Relaxed point defects in ScO (Pmmn)

Each is one defect in a periodic cell, named by the atoms that it adds and removes. Nearby atoms may have rearranged, and its site needn't be the most stable one. Unless it was free, the lattice is the bulk crystal's, which may come from another functional.

One interstitial Fe atom (FeO36Sc36, net moment 3.8 μB), relaxed in r2SCAN with the lattice free:
73
Lattice="0.0009 -0.0018 9.8526 10.3643 0.0077 0.0008 0.008 10.268 4.9246" pbc="T T T"
O 7.755 4.044 2.32
O 0.859 4.098 2.331
O 4.306 1.121 2.414
O 4.341 4.012 2.4
O 7.747 1.032 2.464
O 0.914 1.073 2.464
Sc 9.506 0.762 3.546
Sc 2.626 0.751 3.617
Sc 6.019 0.764 3.595
Sc 9.491 4.345 3.554
Sc 2.6 4.357 3.561
Sc 6.04 4.369 3.587
Sc 9.604 7.736 3.929
Sc 2.51 7.699 3.973
Sc 6.044 7.709 4.054
O 9.502 2.553 4.568
O 2.555 2.564 4.712
O 6.084 2.578 4.713
O 4.286 7.713 5.125
O 7.83 7.708 5.093
O 0.853 7.708 5.257
Sc 4.319 2.589 5.802
Sc 0.768 2.496 5.881
Sc 7.871 2.588 5.881
Sc 4.293 5.888 6.23
Sc 0.934 5.87 6.252
Sc 7.734 5.974 6.327
Sc 0.914 9.485 6.319
Sc 4.311 9.527 6.254
Sc 7.767 9.403 6.364
O 4.343 1.133 7.318
O 7.673 1.112 7.34
O 1.022 4.009 7.297
O 4.296 4.026 7.331
O 7.645 4.074 7.326
O 0.954 1.049 7.359
O 5.939 6.239 7.414
O 9.582 6.167 7.39
O 2.608 6.257 7.449
O 5.976 9.18 7.434
O 2.623 9.156 7.459
O 9.578 9.153 7.469
Sc 9.514 4.226 8.228
Sc 9.501 0.831 8.379
Sc 2.646 0.76 8.501
Sc 6.015 0.755 8.519
Sc 2.633 4.402 8.536
Sc 5.997 4.398 8.515
Sc 9.418 7.624 8.845
Sc 6.131 7.697 8.888
Sc 2.613 7.699 8.967
O 9.511 2.545 9.547
O 2.589 2.586 9.626
O 6.07 2.578 9.63
O 0.819 7.722 9.999
O 4.365 7.713 10.053
O 7.806 7.736 10.156
Sc 4.33 2.562 10.746
Sc 0.857 2.437 10.782
Sc 7.811 2.392 10.778
Fe 9.526 4.27 10.793
Sc 4.343 5.88 11.163
Sc 7.65 5.961 11.214
Sc 4.353 9.52 11.168
Sc 7.742 9.533 11.205
Sc 0.946 6.083 11.317
Sc 0.9 9.432 11.266
O 9.445 9.215 12.348
O 2.722 6.228 12.39
O 6.003 6.258 12.42
O 9.398 6.251 12.376
O 2.7 9.176 12.371
O 6.041 9.156 12.389
